Relaxed surfaces of SmCrTeO6 (P-31c)

Miller indices refer to the conventional cell with roughly a = 5.2 Å, c = 10.1 Å. A slab's termination, or an adsorbate's site, needn't be the most stable one. Unless it was free, the lattice is the bulk crystal's, which may come from another functional.

A (10-11) slab (12 Cr, 72 O, 12 Sm and 12 Te atoms), relaxed in r2SCAN+U with the first 38 atoms held:
108
Lattice="10.2886 0 0 2.5721 10.9541 0 0 0 28.2349" pbc="T T F"
Cr 5.144 9.012 12.087
Cr 10.289 9.012 12.087
O 1.881 2.236 12.365
O 7.025 2.236 12.365
O 3.478 9.926 12.673
O 8.622 9.926 12.673
O 4.169 7.477 12.893
O 9.313 7.477 12.893
O 3.263 4.197 13.238
O 8.407 4.197 13.238
Te 2.572 8.408 13.443
Te 7.716 8.408 13.443
O 4.169 1.598 13.798
O 9.313 1.598 13.798
Sm 5.144 5.518 13.783
Sm 10.289 5.518 13.783
O 6.119 9.439 13.767
O 11.264 9.439 13.767
Te 2.572 2.629 14.122
Te 7.716 2.629 14.122
O 1.881 6.839 14.327
O 7.025 6.839 14.327
O 0.975 3.559 14.672
O 6.119 3.559 14.672
O 1.666 1.111 14.892
O 6.811 1.111 14.892
O 3.263 8.801 15.2
O 8.407 8.801 15.2
Cr 5.144 2.025 15.478
Cr 10.289 2.025 15.478
O 3.478 3.072 15.765
O 8.622 3.072 15.765
Sm 5.144 10.089 15.818
Sm 10.289 10.089 15.818
O 4.238 6.152 15.87
O 9.383 6.152 15.87
Cr 2.572 7.2 16.157
Cr 7.716 7.2 16.157
O 4.142 9.644 7.754
O 9.286 9.644 7.754
Cr 2.555 10.588 8.187
Cr 7.699 10.588 8.187
O 3.516 0.572 8.468
O 8.661 0.572 8.468
O 6.737 9.104 8.782
O 11.881 9.104 8.782
O 5.885 6.011 9.139
O 11.029 6.011 9.139
Te 5.128 10.122 9.308
Te 10.272 10.122 9.308
O 0.941 0.223 9.671
O 6.085 0.223 9.671
O 1.643 3.322 9.762
O 6.788 3.322 9.762
Sm 2.503 7.226 9.877
Sm 7.647 7.226 9.877
Te 5.271 4.448 10.021
Te 10.416 4.448 10.021
O 4.44 8.594 10.284
O 9.584 8.594 10.284
O 3.556 5.318 10.536
O 8.7 5.318 10.536
O 4.247 2.911 10.842
O 9.391 2.911 10.842
O 5.851 10.559 11.065
O 10.995 10.559 11.065
Cr 2.617 3.804 11.363
Cr 7.761 3.804 11.363
Sm 5.132 0.981 11.706
Sm 10.277 0.981 11.706
O 6.084 4.909 11.696
O 11.229 4.909 11.696
O 6.795 7.945 11.815
O 11.939 7.945 11.815
O 4.356 0.5 16.487
O 9.5 0.5 16.487
O 6.061 8.12 16.75
O 11.205 8.12 16.75
O 1.605 5.667 16.978
O 6.749 5.667 16.978
O 0.628 2.458 17.309
O 5.772 2.459 17.309
Te 5.161 6.558 17.605
Te 10.305 6.558 17.605
Sm 2.656 3.77 17.711
Sm 7.801 3.77 17.711
O 3.573 7.674 17.782
O 8.717 7.674 17.782
O 3.956 10.71 17.903
O 9.1 10.71 17.903
Te 4.994 0.975 18.248
Te 10.138 0.975 18.248
O 4.366 5.044 18.365
O 9.511 5.044 18.365
O 3.39 1.835 18.8
O 8.535 1.835 18.8
O 6.613 10.391 19.003
O 11.757 10.391 19.003
O 5.915 7.118 19.241
O 11.06 7.118 19.241
Cr 2.272 0.12 19.548
Cr 7.417 0.12 19.548
Sm 2.535 8.526 19.484
Sm 7.68 8.526 19.484
O 0.856 1.322 19.819
O 6.001 1.322 19.819
O 4.301 9.686 20.44
O 9.445 9.685 20.439
